Relaxed point defects in NiCa2La2O7 (C2)

Each is one defect in a periodic cell, named by the atoms that it adds and removes. Nearby atoms may have rearranged, and its site needn't be the most stable one. Unless it was free, the lattice is the bulk crystal's, which may come from another functional.

Ca in place of one Ni atom (Ca13La12Ni5O42, charge -1, atomic moments summing to 0.9 μB), relaxed in r2SCAN:
72
Lattice="9.6783 0 -0.0147 -1.6029 8.3418 -5.7502 1.6029 8.3418 5.7502" pbc="T T T"
La 1.659 8.279 -4.979
O 3.973 9.809 -4.679
O 3.922 6.88 -4.605
O -0.549 6.907 -4.457
O 6.303 8.679 -4.522
O -1.018 9.909 -4.363
Ca 0.087 5.371 -2.929
O 6.423 6.183 -2.932
Ca 4.85 8.132 -2.927
O 1.717 9.014 -2.882
Ca 0.126 11.002 -2.907
O 6.351 11.82 -2.88
Ca 3.186 5.366 -2.804
Ca 8.02 8.184 -2.795
Ca 3.196 10.929 -2.818
O 4.158 4.145 -1.167
O 8.981 6.942 -1.17
O 4.165 9.684 -1.163
O 9.01 12.444 -1.176
O 6.398 2.936 -1.083
O 8.855 4.314 -1.088
O 1.563 5.738 -1.081
O 4.027 7.012 -1.079
O 6.397 8.442 -1.077
O 8.898 9.789 -1.12
O 4.003 12.56 -1.09
O 6.359 13.97 -1.08
O 1.592 11.216 -1.026
La 1.578 2.768 -0.776
La 6.458 5.53 -0.79
La 1.597 8.312 -0.777
La 6.423 11.045 -0.817
La 1.671 13.771 -0.722
Ni 4.84 2.829 -0.006
Ni 0.001 5.644 0.002
Ni 4.84 8.362 -0.006
Ni 0.001 11.13 0.001
Ni 4.84 13.899 -0.005
Ca 0.002 16.642 -0.001
La 8.014 13.776 0.712
La 8.102 2.763 0.763
La 3.222 5.53 0.78
La 8.083 8.314 0.765
La 3.258 11.044 0.806
O 8.089 11.226 1.015
O 3.282 2.938 1.072
O 0.827 4.315 1.078
O 8.118 5.741 1.07
O 5.645 7.008 1.068
O 3.282 8.448 1.066
O 5.519 9.682 1.15
O 0.772 9.784 1.107
O 5.672 12.558 1.08
O 3.322 13.981 1.071
O 5.526 4.141 1.159
O 0.701 6.943 1.156
O 0.679 12.437 1.166
Ca 6.497 5.364 2.793
Ca 1.659 8.186 2.781
Ca 6.482 10.932 2.806
Ca 9.595 5.372 2.918
O 3.249 6.188 2.923
Ca 4.83 8.133 2.915
O 7.96 9.018 2.869
Ca 9.552 11.002 2.895
O 3.333 11.821 2.866
O 10.703 9.913 4.35
O 10.211 6.922 4.439
O 3.379 8.682 4.51
O 5.763 6.881 4.591
O 5.703 9.814 4.666
La 8.025 8.274 4.964

La in place of one O atom (Ca12La13Ni6O41, charge +5), loosely relaxed in r2SCAN:
72
Lattice="9.6783 0 -0.0147 -1.6029 8.3418 -5.7502 1.6029 8.3418 5.7502" pbc="T T T"
La 1.988 8.338 -5.048
O 4.015 9.774 -4.755
O 4.111 6.919 -4.651
O -0.435 7.64 -4.439
O 6.977 8.944 -4.393
La -0.22 10.128 -3.221
O 6.469 6.112 -2.986
Ca 4.938 8.25 -2.99
Ca 0.162 5.301 -2.91
Ca 3.264 5.41 -2.868
O 5.929 11.74 -2.887
O 1.685 8.933 -2.847
Ca 3.216 10.937 -2.834
Ca 7.86 7.728 -2.631
O 1.392 11.361 -1.385
O 8.695 12.246 -1.375
O 6.288 2.889 -1.173
O 4.06 4.093 -1.21
O 8.779 4.237 -1.185
O 4.02 7.059 -1.233
O 4.106 9.687 -1.16
O 6.358 8.441 -1.106
O 8.923 9.609 -1.126
O 6.34 14.038 -1.125
O 1.573 5.411 -0.972
O 9.148 6.828 -1.012
O 3.915 12.656 -0.978
La 1.657 2.818 -0.921
O 9.03 15.321 -0.854
La 6.456 5.409 -0.848
La 1.576 8.167 -0.752
La 6.296 11.01 -0.811
La 1.811 14.153 -0.545
Ni 4.754 2.805 -0.081
Ni -0.04 11.117 -0.146
Ni 0.085 0.082 0.006
Ni 9.67 5.4 0.048
Ni 4.815 8.364 -0.047
Ni 4.875 13.96 0.009
La 3.477 5.721 0.579
La 7.83 2.822 0.711
La 3.099 11.033 0.67
La 7.953 13.601 0.696
La 7.943 8.241 0.772
O 5.431 4.123 1.047
O 8.028 5.63 0.988
O 5.639 7.007 1.003
O 3.26 8.356 1.046
O 0.882 9.834 0.961
O 8.137 11.109 0.993
O 0.659 12.527 0.957
O 3.158 2.855 1.122
O 5.515 9.622 1.127
O 5.694 12.581 1.063
O 0.481 3.779 1.168
O 3.377 14.157 1.177
O 0.914 6.411 1.41
Ca 6.473 10.915 2.724
Ca 2.106 4.506 2.776
Ca 6.182 5.4 2.822
Ca 1.668 8.054 2.803
Ca 9.625 10.88 2.842
O 3.158 11.776 2.765
Ca 9.107 5.145 2.861
O 3.567 6.111 2.928
Ca 4.804 8.205 2.918
O 8.148 8.916 2.861
O 5.777 6.934 4.611
O 10.538 9.592 4.58
O 5.544 9.845 4.557
O 3.17 8.472 4.666
La 8.254 8.272 4.934

La in place of one O atom (Ca12La13Ni6O41, charge +4, atomic moments summing to 0.9 μB), loosely relaxed in r2SCAN:
72
Lattice="9.6783 0 -0.0147 -1.6029 8.3418 -5.7502 1.6029 8.3418 5.7502" pbc="T T T"
La 2.014 8.357 -5.066
O 4.107 6.916 -4.649
O -0.394 7.706 -4.396
O 6.935 8.946 -4.376
La -0.194 10.12 -3.232
O 6.49 6.095 -2.998
Ca 4.931 8.26 -2.995
Ca 0.153 5.309 -2.908
Ca 3.261 5.416 -2.868
O 5.907 11.755 -2.89
O 1.747 8.942 -2.843
Ca 3.215 10.946 -2.84
Ca 7.849 7.74 -2.643
O 1.38 11.345 -1.393
O 8.639 12.146 -1.402
O 6.296 2.914 -1.183
O 4.067 4.109 -1.217
O 8.777 4.249 -1.18
O 4.026 7.058 -1.23
O 6.355 8.445 -1.107
O 8.973 9.555 -1.123
O 4.102 9.696 -1.15
O 6.309 14.007 -1.116
O 1.57 5.416 -0.982
O 9.142 6.831 -1.014
O 3.904 12.649 -0.969
O 8.981 15.166 -0.975
La 1.64 2.787 -0.922
La 6.461 5.419 -0.847
La 6.275 11.026 -0.817
La 1.582 8.169 -0.744
La 1.781 14.239 -0.534
Ni 9.63 11.089 -0.169
Ni 4.764 2.817 -0.094
Ni 0.098 0.116 0.027
Ni 9.673 5.409 0.048
Ni 4.814 8.366 -0.041
Ni 4.857 13.953 0.018
La 3.465 5.708 0.586
La 7.839 2.825 0.713
La 3.078 11.054 0.665
La 7.973 13.593 0.669
La 7.941 8.254 0.774
O 0.646 12.533 0.932
O 5.633 1.445 0.982
O 5.437 4.135 1.038
O 8.036 5.645 0.997
O 5.638 7.009 1.002
O 0.89 9.838 0.973
O 8.131 11.071 0.984
O 3.162 2.863 1.115
O 3.261 8.347 1.055
O 5.52 9.62 1.136
O 5.681 12.573 1.071
O 0.491 3.793 1.178
O 3.361 14.159 1.188
O 0.923 6.423 1.398
Ca 6.479 10.925 2.722
Ca 2.078 4.525 2.83
Ca 6.165 5.402 2.831
O 3.137 11.778 2.771
Ca 9.115 5.185 2.884
O 3.617 6.061 2.93
Ca 1.647 8.051 2.852
Ca 4.802 8.208 2.928
O 8.155 8.893 2.877
Ca 9.622 10.88 2.854
O 5.54 9.876 4.546
O 5.767 6.928 4.619
O 3.193 8.477 4.64
O 10.532 9.615 4.56
La 8.344 8.231 4.948

La in place of one Ca atom (Ca11La13Ni6O42, charge +1), loosely relaxed in r2SCAN:
72
Lattice="9.6783 0 -0.0147 -1.6029 8.3418 -5.7502 1.6029 8.3418 5.7502" pbc="T T T"
La 1.614 8.302 -4.977
O -0.812 7.018 -4.67
O 6.514 8.485 -4.691
O 4.064 9.825 -4.65
O 3.927 6.907 -4.606
O -0.904 9.68 -4.584
Ca 0.08 5.369 -2.955
Ca 4.889 8.159 -2.951
O 6.434 6.235 -2.882
O 1.637 9.014 -2.882
Ca 0.108 10.872 -2.946
O 6.509 11.825 -2.887
Ca 3.17 5.369 -2.819
Ca 7.997 8.147 -2.828
Ca 3.172 10.933 -2.811
O 4.155 4.119 -1.177
O 8.984 6.905 -1.207
O 4.16 9.694 -1.163
O 8.992 12.438 -1.173
O 6.403 2.904 -1.085
O 8.863 4.259 -1.119
O 1.557 5.7 -1.093
O 4.022 7.034 -1.106
O 6.392 8.467 -1.085
O 8.889 9.796 -1.103
O 1.565 11.249 -1.064
O 4.032 12.584 -1.107
O 6.38 14.046 -1.093
La 1.622 2.748 -0.774
La 6.449 5.528 -0.77
La 1.614 8.311 -0.779
La 6.428 11.073 -0.774
La 1.643 13.857 -0.76
Ni 0 0.048 0.001
Ni 4.844 2.819 -0.005
Ni -0.005 5.613 -0.047
Ni 4.836 8.375 -0.005
Ni 0.006 11.154 0.012
Ni 4.837 13.939 -0.009
La 3.246 5.532 0.743
La 8.068 8.328 0.73
La 8.07 2.74 0.752
La 3.24 11.084 0.771
La 8.069 13.876 0.787
O 8.113 5.719 1.044
O 3.288 2.911 1.067
O 0.817 4.253 1.062
O 0.685 6.95 1.116
O 5.606 7.006 1.097
O 3.283 8.477 1.075
O 0.821 9.824 1.106
O 8.114 11.243 1.062
O 5.658 12.592 1.078
O 3.289 14.03 1.072
O 5.528 4.129 1.155
O 5.545 9.671 1.16
O 0.672 12.483 1.16
Ca 6.459 5.382 2.788
Ca 1.685 8.241 2.792
Ca 6.506 10.922 2.803
La 9.679 5.425 2.947
O 3.066 6.184 2.87
Ca 4.763 8.162 2.939
O 8.089 8.976 2.859
Ca 9.609 10.942 2.933
O 3.227 11.78 2.871
O 5.714 6.888 4.574
O 10.455 7.07 4.631
O 10.607 9.718 4.584
O 3.162 8.481 4.667
O 5.657 9.79 4.661
La 8.017 8.339 4.986

La in place of one Ni atom (Ca12La13Ni5O42, charge -1), loosely relaxed in r2SCAN:
72
Lattice="9.6783 0 -0.0147 -1.6029 8.3418 -5.7502 1.6029 8.3418 5.7502" pbc="T T T"
La 1.73 8.299 -4.953
O 4.014 9.859 -4.696
O 3.933 6.834 -4.604
O 6.267 8.632 -4.538
O -0.997 9.909 -4.403
O -0.283 7.061 -4.236
O 6.5 6.18 -2.964
Ca 0.082 5.352 -2.901
Ca 4.858 8.128 -2.936
O 1.792 9.062 -2.87
Ca 0.131 11.023 -2.94
O 6.359 11.779 -2.894
Ca 3.152 5.357 -2.785
Ca 3.228 10.932 -2.837
Ca 8.05 8.24 -2.717
O 4.15 4.18 -1.165
O 4.178 9.681 -1.163
O 9.031 12.497 -1.171
O 6.383 2.973 -1.103
O 8.839 4.323 -1.071
O 1.559 5.75 -1.087
O 4.04 7.006 -1.089
O 8.973 6.954 -1.146
O 6.401 8.43 -1.067
O 8.904 9.817 -1.125
O 4.014 12.521 -1.103
O 6.341 13.887 -1.083
O 1.599 11.224 -1.021
La 6.461 5.544 -0.793
La 1.596 8.319 -0.802
La 6.408 11.013 -0.84
La 1.601 2.744 -0.749
La 1.8 13.672 -0.747
Ni 4.841 2.868 -0.003
Ni 0.002 5.652 0.002
Ni 4.84 8.354 -0.007
Ni 0.001 11.166 0.001
Ni 4.84 13.855 -0.004
La 0.006 16.435 -0.012
La 8.077 2.727 0.735
La 7.884 13.684 0.738
La 3.221 5.547 0.789
La 8.083 8.32 0.789
La 3.273 11.009 0.831
O 8.081 11.231 1.007
O 3.297 2.964 1.095
O 0.858 4.333 1.069
O 8.123 5.747 1.077
O 0.701 6.963 1.13
O 5.638 7.005 1.076
O 3.278 8.429 1.054
O 0.774 9.818 1.112
O 5.669 12.526 1.097
O 3.34 13.898 1.074
O 5.522 4.184 1.161
O 5.501 9.682 1.151
O 0.654 12.493 1.16
Ca 1.624 8.247 2.696
Ca 6.534 5.352 2.776
Ca 6.448 10.935 2.828
Ca 9.603 5.354 2.89
Ca 4.82 8.126 2.922
O 7.891 9.073 2.855
Ca 9.542 11.026 2.926
O 3.328 11.785 2.879
O 3.165 6.193 2.962
O 9.946 7.073 4.213
O 10.672 9.915 4.389
O 3.421 8.664 4.515
O 5.746 6.832 4.59
O 5.681 9.855 4.691
La 7.95 8.297 4.938

Ni in place of one O atom (Ca12La12Ni7O41, charge +2, atomic moments summing to 1.9 μB), loosely relaxed in r2SCAN:
72
Lattice="9.6783 0 -0.0147 -1.6029 8.3418 -5.7502 1.6029 8.3418 5.7502" pbc="T T T"
La 2.37 8.265 -5.094
O 4.199 6.798 -4.685
O -0.897 7.209 -4.67
O 6.539 8.636 -4.68
Ni 0.074 8.798 -4.574
O 4.101 9.863 -4.609
Ca 5.033 8.187 -2.95
Ca 0.115 5.562 -2.929
O 6.513 6.266 -2.891
O 0.682 8.375 -2.941
O 7.158 11.163 -2.949
Ca 3.186 5.374 -2.807
Ca -0.208 11.031 -2.785
Ca 3.088 11.016 -2.788
Ca 7.949 8.157 -2.645
O 4.026 9.627 -1.258
O 6.429 3.202 -1.183
O 3.999 12.594 -1.157
O 6.38 13.777 -1.221
O 9.07 4.213 -1.08
O 1.519 5.888 -1.056
O 4.117 7.002 -1.139
O 1.527 11.151 -1.121
O 9.07 12.551 -1.101
O 3.885 4.064 -1.042
O 8.745 6.797 -1.035
O 6.369 8.54 -1.049
O 8.884 9.802 -0.911
La 1.611 2.89 -0.797
La 6.406 5.587 -0.777
La 1.463 8.409 -0.762
La 6.488 11.098 -0.791
La 1.655 13.941 -0.738
Ni 4.903 13.882 -0.08
Ni 4.812 2.813 -0.03
Ni 9.676 5.598 0.03
Ni 4.804 8.41 -0.033
Ni 0.039 11.215 0.067
La 7.949 2.805 0.705
La 8.049 13.859 0.737
La 3.208 5.745 0.78
La 8.009 8.302 0.821
La 3.237 11.113 0.762
O 3.239 8.445 1.018
O 3.374 14.136 1.034
O 1.041 4.353 1.104
O 5.657 7.118 1.121
O 5.457 9.757 1.123
O 8.147 11.376 1.088
O 5.627 12.568 1.056
O 8.099 5.426 1.152
O 0.567 7.007 1.173
O 0.89 9.907 1.162
O 0.779 12.572 1.159
O 2.754 2.038 1.262
O 5.224 4.155 1.264
Ca 6.365 5.501 2.735
Ca 1.61 8.239 2.761
Ca 6.548 10.986 2.796
O 3.269 11.888 2.843
Ca 9.648 5.364 2.916
O 8.126 9.157 2.854
Ca 9.666 11.104 2.938
O 3.231 6.421 2.952
Ca 4.754 8.273 2.96
O 5.871 6.923 4.499
O 10.299 7.014 4.474
O 5.784 9.767 4.57
O 10.542 9.764 4.566
La 8.283 8.286 4.827
O 3.2 8.648 4.953
Ni 11.138 8.383 5.622

Ni in place of one O atom (Ca12La12Ni7O41, charge +4), loosely relaxed in r2SCAN:
72
Lattice="9.6783 0 -0.0147 -1.6029 8.3418 -5.7502 1.6029 8.3418 5.7502" pbc="T T T"
La 2.393 8.143 -5.01
O -0.694 7.408 -4.657
Ni 0.177 9.047 -4.705
O 4.204 6.78 -4.587
O 6.681 8.738 -4.612
O 4.111 9.804 -4.615
O 0.737 8.774 -3.017
Ca 0.059 5.486 -2.948
O 6.689 6.258 -2.894
Ca 5.09 8.147 -2.925
O 6.412 11.737 -2.886
Ca 3.178 5.316 -2.797
Ca 3.234 11.001 -2.773
Ca -0.028 11.093 -2.819
Ca 8.049 8.162 -2.643
O 4.026 9.56 -1.248
O 8.971 12.515 -1.154
O 3.87 3.925 -1.106
O 8.883 4.266 -1.121
O 4.143 6.924 -1.149
O 8.956 6.907 -1.074
O 1.546 11.238 -1.149
O 4.03 12.578 -1.078
O 6.416 13.995 -1.142
O 6.27 3.056 -1.035
O 1.536 5.725 -1.044
O 6.392 8.489 -1.036
O 8.832 9.853 -1.016
La 1.521 2.991 -0.85
La 6.404 5.59 -0.782
La 1.464 8.365 -0.796
La 6.457 11.055 -0.769
La 1.703 13.879 -0.742
Ni 4.738 2.709 -0.023
Ni 9.648 5.6 0.017
Ni 4.801 8.345 -0.026
Ni 0.007 11.213 0.012
Ni 4.915 13.876 -0.027
La 7.932 2.866 0.738
La 3.228 11.043 0.749
La 3.217 5.704 0.803
La 8.018 8.281 0.803
La 8.015 13.775 0.772
O 3.221 8.366 0.992
O 3.004 2.276 1.072
O 0.789 4.21 1.14
O 8.069 5.634 1.07
O 5.626 7.046 1.125
O 5.432 9.686 1.149
O 0.877 9.884 1.077
O 8.148 11.302 1.088
O 5.68 12.542 1.077
O 0.711 12.581 1.118
O 3.377 14.094 1.095
O 5.199 4.117 1.194
O 0.643 6.929 1.169
Ca 1.601 8.217 2.728
Ca 6.464 5.373 2.779
Ca 6.525 10.897 2.78
O 3.133 11.871 2.799
Ca 9.575 5.376 2.924
O 8.234 9.102 2.86
Ca 9.666 11.053 2.888
O 3.146 6.394 2.965
Ca 4.741 8.182 2.966
O 5.78 6.848 4.556
O 5.892 9.621 4.595
O 10.53 9.73 4.56
O 10.443 7.072 4.68
La 8.272 8.339 4.884
O 3.207 8.756 4.916
Ni 11.207 8.427 5.64

Ni in place of one O atom (Ca12La12Ni7O41, charge +3, atomic moments summing to 1 μB), loosely relaxed in r2SCAN:
72
Lattice="9.6783 0 -0.0147 -1.6029 8.3418 -5.7502 1.6029 8.3418 5.7502" pbc="T T T"
La 2.404 8.162 -5.034
O -0.733 7.392 -4.661
O 6.548 8.586 -4.693
Ni 0.198 9.003 -4.699
O 4.111 9.836 -4.598
O 0.749 8.721 -2.992
O 7.236 10.871 -2.954
Ca 0.031 5.567 -2.934
O 6.647 6.244 -2.892
Ca 5.078 8.147 -2.933
Ca 3.158 5.33 -2.809
Ca -0.135 11.047 -2.802
Ca 3.09 10.978 -2.775
Ca 7.993 8.288 -2.678
O 4.022 9.577 -1.265
O 3.974 12.58 -1.158
O 6.361 13.698 -1.243
O 3.845 3.961 -1.074
O 8.928 4.259 -1.081
O 1.493 5.849 -1.063
O 4.153 6.934 -1.145
O 1.531 11.212 -1.096
O 9.01 12.513 -1.12
O 6.255 3.102 -1.019
O 8.802 6.875 -1.045
O 6.38 8.489 -1.031
O 8.916 9.798 -0.87
La 1.504 2.969 -0.836
La 6.429 5.609 -0.777
La 1.434 8.422 -0.766
La 6.53 11.065 -0.792
La 1.656 13.907 -0.736
Ni 4.9 13.837 -0.084
Ni 4.726 2.738 -0.001
Ni 9.643 5.619 0.034
Ni 4.8 8.37 -0.032
Ni 0.028 11.231 0.076
La 8.038 13.857 0.733
La 7.952 2.795 0.767
La 3.191 5.72 0.783
La 7.99 8.288 0.836
La 3.254 11.082 0.753
O 3.225 8.401 1.001
O 3.372 14.121 1.045
O 2.999 2.268 1.1
O 0.949 4.337 1.114
O 5.641 7.089 1.131
O 5.448 9.721 1.125
O 8.129 11.37 1.098
O 5.595 12.515 1.056
O 5.823 15.085 1.082
O 5.196 4.117 1.242
O 8.084 5.464 1.178
O 0.578 7 1.175
O 0.924 9.951 1.177
O 0.707 12.634 1.152
Ca 6.329 5.493 2.736
Ca 1.599 8.257 2.766
Ca 6.523 10.94 2.782
O 3.172 11.916 2.82
Ca 9.67 5.42 2.935
O 8.184 9.19 2.85
Ca 9.642 11.11 2.924
O 3.207 6.399 2.955
Ca 4.722 8.241 2.975
O 5.866 6.897 4.517
O 10.33 7.021 4.509
O 5.868 9.673 4.597
O 10.486 9.797 4.589
La 8.282 8.333 4.838
O 3.188 8.771 4.89
Ni 11.166 8.43 5.625

Ni in place of one O atom (Ca12La12Ni7O41, charge +1, atomic moments summing to 1 μB), loosely relaxed in r2SCAN:
72
Lattice="9.6783 0 -0.0147 -1.6029 8.3418 -5.7502 1.6029 8.3418 5.7502" pbc="T T T"
La 2.198 8.222 -5.301
O 4.087 9.791 -4.751
O 4.085 6.842 -4.723
O 6.671 8.75 -4.574
O -0.61 7.411 -4.409
Ni 0.199 9.035 -4.096
Ca 4.874 8.188 -2.969
O 1.679 8.548 -3
Ca 0.077 5.509 -2.926
O 6.444 6.311 -2.904
Ca 2.925 10.833 -2.879
O 7.034 11.447 -2.915
Ca 3.117 5.396 -2.829
Ca -0.305 11.238 -2.782
Ca 7.825 8.182 -2.629
O 6.443 3.165 -1.244
O 4.014 9.642 -1.192
O 4.199 12.432 -1.163
O 6.399 13.927 -1.206
O 3.927 4.08 -1.103
O 8.975 4.268 -1.113
O 1.506 5.857 -1.069
O 8.82 6.895 -1.101
O 4.097 6.981 -1.123
O 1.509 11.313 -1.106
O 8.978 12.576 -1.051
O 6.316 8.544 -1.045
O 8.955 9.789 -1.028
La 1.606 2.796 -0.815
La 6.378 5.56 -0.806
La 6.352 11.073 -0.811
La 1.504 8.377 -0.747
La 1.484 14.048 -0.727
Ni 4.826 2.785 -0.1
Ni 4.884 13.845 -0.113
Ni 9.646 5.627 -0.001
Ni 4.777 8.379 -0.01
Ni 9.69 11.213 0.035
Ni 0.127 0.177 0.085
La 7.945 2.857 0.703
La 3.177 5.628 0.747
La 3.184 11.153 0.746
La 8.012 8.333 0.813
La 7.951 13.76 0.788
O 3.22 8.365 1.045
O 3.324 13.941 0.95
O 0.904 4.339 1.051
O 8.068 5.534 1.096
O 5.647 7.058 1.098
O 0.914 9.926 1.133
O 8.109 11.216 1.065
O 5.69 12.595 1.081
O 5.287 4.065 1.222
O 0.552 7.002 1.191
O 5.435 9.713 1.158
O 0.646 12.594 1.199
O 2.74 2.294 1.317
Ca 6.378 5.382 2.718
Ca 1.642 8.193 2.839
Ca 6.531 10.962 2.775
Ca 9.592 5.453 2.915
O 3.119 6.21 2.889
Ca 4.728 8.193 2.901
O 8.258 9.023 2.902
Ca 9.684 11.041 2.947
O 3.206 11.877 2.855
O 5.71 6.739 4.42
O 5.681 9.8 4.488
O 10.442 6.984 4.672
O 3.224 8.467 4.703
O 10.669 9.789 4.651
La 8.438 8.264 4.943

Ni in place of one O atom (Ca12La12Ni7O41, charge +5, atomic moments summing to 0.9 μB), loosely relaxed in r2SCAN:
72
Lattice="9.6783 0 -0.0147 -1.6029 8.3418 -5.7502 1.6029 8.3418 5.7502" pbc="T T T"
La 2.399 8.144 -5.001
O -0.69 7.407 -4.672
Ni 0.176 9.047 -4.72
O 4.208 6.771 -4.588
O 6.696 8.764 -4.605
O 4.11 9.802 -4.612
O 0.741 8.767 -3.03
Ca 0.052 5.499 -2.945
O 6.695 6.262 -2.898
Ca 5.099 8.152 -2.923
O 6.349 11.763 -2.874
Ca 3.206 5.325 -2.783
Ca 3.249 11.005 -2.776
Ca -0.015 11.083 -2.823
Ca 8.056 8.163 -2.647
O 4.031 9.559 -1.242
O 1.551 11.236 -1.152
O 8.967 12.511 -1.159
O 3.878 3.921 -1.107
O 8.887 4.263 -1.122
O 4.147 6.925 -1.148
O 8.964 6.901 -1.075
O 4.019 12.571 -1.067
O 6.395 13.984 -1.138
O 6.279 3.044 -1.02
O 1.539 5.716 -1.04
O 6.396 8.485 -1.031
O 8.837 9.852 -1.014
La 1.536 3.01 -0.856
La 6.399 5.589 -0.785
La 1.465 8.356 -0.803
La 6.465 11.034 -0.756
La 1.689 13.878 -0.752
Ni 4.74 2.706 -0.019
Ni 9.647 5.595 0.017
Ni 4.804 8.342 -0.023
Ni 0.013 11.212 0.006
Ni 4.911 13.856 -0.019
La 7.939 2.889 0.747
La 3.226 11.021 0.732
La 3.219 5.71 0.801
La 8.019 8.265 0.806
La 8.02 13.778 0.777
O 3.221 8.366 0.993
O 2.998 2.28 1.059
O 0.768 4.189 1.137
O 8.066 5.631 1.065
O 5.618 7.043 1.127
O 5.433 9.685 1.15
O 0.884 9.889 1.072
O 8.156 11.31 1.084
O 5.686 12.531 1.079
O 0.717 12.582 1.108
O 3.389 14.064 1.105
O 5.192 4.121 1.187
O 0.643 6.919 1.168
Ca 1.592 8.221 2.726
Ca 6.445 5.378 2.774
Ca 6.533 10.891 2.785
O 3.141 11.909 2.79
Ca 9.573 5.38 2.924
O 8.231 9.114 2.854
Ca 9.666 11.055 2.885
O 3.134 6.402 2.967
Ca 4.74 8.185 2.974
O 5.752 6.828 4.577
O 5.898 9.616 4.602
O 10.518 9.733 4.563
O 10.44 7.076 4.683
La 8.27 8.373 4.884
O 3.198 8.779 4.911
Ni 11.2 8.432 5.636

Ni in place of one Ca atom (Ca11La12Ni7O42, charge +2), loosely relaxed in r2SCAN:
72
Lattice="9.6783 0 -0.0147 -1.6029 8.3418 -5.7502 1.6029 8.3418 5.7502" pbc="T T T"
Ni -1.573 8.396 -5.702
La 1.669 8.314 -5.013
O 4.043 6.798 -4.662
O 6.528 8.43 -4.652
O 4.021 9.768 -4.702
O -0.675 7.1 -4.581
O -0.978 9.797 -4.59
Ca 4.91 8.093 -2.962
Ca 0.04 10.972 -2.955
Ca -0.008 5.336 -2.862
O 6.493 6.146 -2.874
O 1.614 8.999 -2.888
O 6.635 11.853 -2.895
Ca 3.158 5.343 -2.81
Ca 8.042 8.165 -2.792
Ca 3.116 10.911 -2.829
O 8.85 12.601 -1.437
O 6.548 13.981 -1.373
O 4.171 4.16 -1.168
O 4.142 9.692 -1.174
O 6.395 2.918 -1.098
O 8.868 6.782 -1.067
O 3.987 7.036 -1.111
O 6.382 8.46 -1.095
O 8.819 9.824 -1.136
O 1.493 11.335 -1.105
O 4.045 12.555 -1.129
O 1.508 5.624 -0.951
O 8.904 4.18 -0.882
La 1.591 2.734 -0.761
La 6.503 5.516 -0.77
La 1.656 8.292 -0.771
La 1.559 13.919 -0.773
La 6.376 11.007 -0.742
Ni 9.614 11.177 -0.066
Ni 4.829 2.828 -0.026
Ni 4.827 8.376 -0.014
Ni 4.847 13.882 -0.04
Ni 9.68 5.621 0.169
La 7.982 2.603 0.73
La 3.174 11.106 0.746
La 8.042 13.854 0.734
La 3.303 5.553 0.788
La 8.103 8.345 0.78
O 0.762 9.889 1.003
O 8.073 11.242 1
O 3.335 14.029 1.018
O 3.257 2.967 1.054
O 5.659 7.017 1.058
O 0.673 7.065 1.104
O 3.268 8.505 1.082
O 5.536 9.674 1.15
O 0.593 12.518 1.109
O 5.609 12.537 1.051
O 5.582 4.087 1.159
O 0.736 4.461 1.519
O 8.272 5.671 1.453
Ca 6.387 5.448 2.798
Ca 6.511 10.954 2.804
Ni 9.281 4.933 2.948
O 3.408 6.279 2.886
Ca 1.671 8.007 2.869
Ca 4.794 8.201 2.943
O 8.052 9.084 2.865
Ca 9.598 10.91 2.917
O 3.108 11.828 2.876
O 5.843 6.92 4.585
O 10.525 9.617 4.568
O 5.581 9.863 4.623
O 3.171 8.519 4.7
O 10.603 6.995 4.777
La 8.108 8.234 4.907

Ni in place of one Ca atom (Ca11La12Ni7O42, charge +1, atomic moments summing to 1 μB), loosely relaxed in r2SCAN:
72
Lattice="9.6783 0 -0.0147 -1.6029 8.3418 -5.7502 1.6029 8.3418 5.7502" pbc="T T T"
Ni -1.571 8.393 -5.7
La 1.681 8.322 -5.006
O 4.016 9.772 -4.727
O 4.036 6.817 -4.646
O -0.662 7.113 -4.571
O 6.535 8.433 -4.647
O -0.973 9.805 -4.594
Ca 4.924 8.103 -2.959
Ca 0.056 10.995 -2.958
Ca 0.006 5.352 -2.862
O 6.483 6.15 -2.874
O 1.64 9.009 -2.894
O 6.413 11.709 -2.887
Ca 3.149 5.358 -2.811
Ca 8.048 8.183 -2.791
Ca 3.149 10.922 -2.842
O 8.881 12.584 -1.392
O 6.525 13.972 -1.303
O 4.16 4.165 -1.185
O 4.126 9.683 -1.163
O 6.39 2.94 -1.119
O 8.856 6.785 -1.079
O 3.999 7.035 -1.112
O 6.386 8.453 -1.087
O 8.842 9.823 -1.138
O 1.519 11.319 -1.101
O 4.015 12.572 -1.107
O 1.517 5.647 -0.965
O 8.917 4.186 -0.898
La 1.585 2.747 -0.766
La 6.515 5.527 -0.764
La 1.669 8.311 -0.78
La 6.381 11.012 -0.767
La 1.552 13.914 -0.777
Ni 9.629 11.184 -0.067
Ni 4.823 2.835 -0.048
Ni 4.83 8.373 -0.007
Ni 4.852 13.896 -0.039
Ni 9.685 5.627 0.157
La 7.981 2.632 0.749
La 8.041 13.842 0.731
La 3.296 5.552 0.784
La 8.11 8.346 0.778
La 3.184 11.103 0.76
O 3.258 2.966 1.041
O 0.778 9.884 1.016
O 8.091 11.239 1.011
O 3.323 14.044 1.029
O 5.555 4.109 1.131
O 5.656 7.011 1.065
O 0.663 7.091 1.079
O 3.269 8.486 1.083
O 0.608 12.523 1.119
O 5.605 12.546 1.063
O 5.526 9.673 1.157
O 8.274 5.661 1.439
O 0.751 4.462 1.505
Ca 6.426 5.407 2.806
Ca 6.509 10.95 2.792
O 3.377 6.273 2.883
Ca 1.666 7.994 2.869
Ca 4.791 8.191 2.941
O 8.059 9.069 2.868
Ca 9.61 10.905 2.923
O 3.109 11.826 2.874
Ni 9.273 4.896 2.953
O 5.843 6.928 4.577
O 10.531 9.604 4.56
O 5.566 9.868 4.607
O 3.175 8.52 4.704
O 10.608 6.989 4.786
La 8.132 8.221 4.911
